Relaxed point defects in Ag6SiSO8 (I41/amd)

Each is one defect in a periodic cell, named by the atoms that it adds and removes. Nearby atoms may have rearranged, and its site needn't be the most stable one. Unless it was free, the lattice is the bulk crystal's, which may come from another functional.

Sb in place of one Si atom (Ag24O32S4SbSi3, charge +1), loosely relaxed in r2SCAN:
64
Lattice="-6.9337 -6.9337 0 6.9337 -6.9337 0 3.4669 -3.4669 9.0276" pbc="T T T"
Ag 1.454 -3.421 0
O -1.565 -8.655 1.187
O 1.59 -8.676 1.203
O 5.584 -8.673 1.331
O 1.365 -1.731 1.34
O 3.475 -10.918 1.403
O -3.464 -6.412 1.408
O 3.473 -6.405 1.405
O 3.477 -3.975 1.41
Ag -0.001 -12.234 1.909
Ag -0.005 -5.091 1.912
Sb 0.006 -8.661 2.256
S -3.463 -5.196 2.257
S 3.473 -5.192 2.257
Si 0.005 -1.732 2.258
Ag -3.565 -8.665 2.602
Ag 3.579 -8.672 2.602
O 2.256 -12.125 3.106
O -2.251 -5.197 3.109
O 2.255 -5.193 3.102
O 4.683 -5.194 3.11
O 6.941 -7.305 3.177
O -0.009 -3.086 3.183
O 0.009 -10.238 3.316
O -0.006 -7.084 3.319
Ag 1.706 -14.15 4.528
Ag 5.233 -10.113 4.541
Ag 1.814 -7.187 4.549
Ag 5.242 -7.216 4.511
Ag 1.684 -3.186 4.523
Ag -1.799 -10.139 4.561
Ag 1.827 -10.137 4.573
Ag -1.838 -7.196 4.561
O -3.527 -10.054 5.831
O 3.533 -7.283 5.832
O 3.397 -14.258 5.889
O 5.69 -12.158 5.923
O -1.192 -12.122 5.915
O 1.235 -12.117 5.93
O 3.53 -10.012 5.89
O 1.183 -5.222 5.915
Ag -0.008 -8.668 6.47
Ag 6.929 -8.67 6.475
Si 3.42 -15.642 6.771
S 0.014 -12.118 6.771
Si 3.501 -8.627 6.772
S -0.026 -5.226 6.767
Ag 3.464 -12.136 7.073
Ag 3.467 -5.201 7.066
O 0.011 -13.326 7.625
O 6.909 -10.953 7.624
O 0.009 -10.899 7.616
O 2.114 -8.598 7.65
O -0.024 -6.446 7.61
O 2.07 -15.671 7.703
O -2.135 -8.728 7.663
O 4.843 -8.602 7.715
Ag 4.936 -13.96 8.978
Ag 1.988 -13.944 8.983
Ag 8.948 -10.451 9.018
Ag -2.017 -10.431 9.013
Ag 1.993 -10.296 8.972
Ag 4.945 -10.329 8.988
Ag 2.018 -6.899 9.003

Sb in place of one Si atom (Ag24O32S4SbSi3, charge -1), relaxed in r2SCAN:
64
Lattice="-6.9337 -6.9337 0 6.9337 -6.9337 0 3.4669 -3.4669 9.0276" pbc="T T T"
Ag 5.482 -6.99 0.002
Ag 1.448 -3.407 0.006
O 1.609 -8.676 1.193
O -1.584 -8.641 1.2
O 5.564 -8.68 1.345
O 3.474 -10.935 1.4
O -3.477 -6.417 1.411
O 3.477 -6.388 1.402
O 3.468 -3.971 1.411
O 1.365 -1.729 1.358
Ag 0.002 -12.168 1.877
Ag -0.008 -5.159 1.888
Sb 0.013 -8.66 2.251
Si 6.927 -8.665 2.256
S -3.466 -5.204 2.26
S 3.469 -5.183 2.259
Ag -3.504 -8.659 2.635
Ag 3.513 -8.668 2.618
O 2.262 -12.139 3.116
O -2.258 -5.198 3.113
O 2.256 -5.18 3.106
O 4.672 -5.19 3.118
O 6.933 -7.294 3.157
O -0.021 -3.095 3.169
O 0.025 -10.251 3.313
O -0.007 -7.074 3.325
Ag 1.696 -14.155 4.53
Ag -1.798 -10.118 4.549
Ag 5.226 -10.108 4.534
Ag 1.818 -7.204 4.537
Ag 5.249 -7.216 4.502
Ag 1.662 -3.183 4.517
Ag 1.846 -10.12 4.563
Ag -1.842 -7.219 4.561
O -3.568 -10.074 5.827
O 3.561 -7.264 5.834
O 3.369 -14.262 5.907
O 5.692 -12.166 5.923
O -1.181 -12.112 5.914
O 1.241 -12.109 5.925
O 3.565 -10.01 5.915
O 1.18 -5.23 5.924
Ag -0.009 -8.667 6.381
Ag 6.935 -8.669 6.468
S 0.026 -12.109 6.769
Si -3.526 -8.727 6.765
Si 3.526 -8.61 6.771
S -0.031 -5.235 6.773
Ag 3.465 -5.195 7.076
Ag 3.469 -12.144 7.167
O 0.02 -13.318 7.62
O 6.905 -10.958 7.624
O 0.022 -10.897 7.618
O -2.126 -8.768 7.62
O 2.126 -8.576 7.624
O -0.028 -6.446 7.623
O 2.061 -15.696 7.7
O 4.872 -8.569 7.707
Ag 4.917 -13.984 8.982
Ag 2.009 -13.939 8.997
Ag -2.026 -10.434 9.01
Ag 2.009 -10.289 8.979
Ag 4.927 -10.319 8.999
Ag 2.021 -6.911 9.012

Sb in place of one Si atom (Ag24O32S4SbSi3, atomic moments summing to 0.7 μB), loosely relaxed in r2SCAN:
64
Lattice="-6.9337 -6.9337 0 6.9337 -6.9337 0 3.4669 -3.4669 9.0276" pbc="T T T"
Ag 1.447 -3.418 0.001
O 1.595 -8.676 1.196
O -1.576 -8.644 1.186
O 5.572 -8.674 1.335
O 1.362 -1.734 1.344
O 3.472 -10.926 1.398
O -3.477 -6.415 1.407
O 3.468 -6.397 1.399
O 3.473 -3.974 1.407
Ag -0.003 -12.198 1.889
Ag -0.01 -5.13 1.897
Sb 0.006 -8.661 2.247
Si 6.931 -8.666 2.254
S -3.469 -5.2 2.255
S 3.466 -5.189 2.254
Ag -3.531 -8.663 2.612
Ag 3.537 -8.669 2.604
O 2.256 -12.128 3.108
O -2.256 -5.2 3.105
O 2.249 -5.188 3.097
O 4.673 -5.196 3.109
O 6.938 -7.299 3.163
O -0.019 -3.09 3.175
O 0.009 -10.247 3.308
O -0.009 -7.081 3.315
Ag 1.699 -14.154 4.524
Ag 5.224 -10.11 4.53
Ag 1.808 -7.197 4.543
Ag 5.243 -7.217 4.501
Ag 1.675 -3.185 4.514
Ag -1.8 -10.129 4.554
Ag 1.828 -10.126 4.566
Ag -1.84 -7.209 4.559
O -3.544 -10.063 5.826
O 3.538 -7.274 5.826
O 3.38 -14.262 5.892
O 5.689 -12.161 5.921
O -1.19 -12.123 5.908
O 1.234 -12.113 5.927
O 3.543 -10.009 5.895
O 1.179 -5.22 5.914
Ag -0.013 -8.666 6.42
Ag 6.928 -8.67 6.468
Si 3.41 -15.651 6.766
S 0.014 -12.115 6.767
Si 3.51 -8.618 6.766
S -0.03 -5.228 6.767
Ag 3.463 -12.139 7.117
Ag 3.462 -5.2 7.066
O 0.011 -13.322 7.622
O 6.904 -10.956 7.624
O 0.005 -10.897 7.61
O -2.138 -8.742 7.645
O 2.119 -8.591 7.637
O -0.026 -6.446 7.61
O 2.061 -15.686 7.698
O 4.855 -8.586 7.706
Ag 4.92 -13.964 8.973
Ag 1.998 -13.94 8.983
Ag 8.945 -10.453 9.022
Ag -2.026 -10.433 9.01
Ag 1.999 -10.297 8.969
Ag 4.93 -10.325 8.988
Ag 2.017 -6.905 9.006
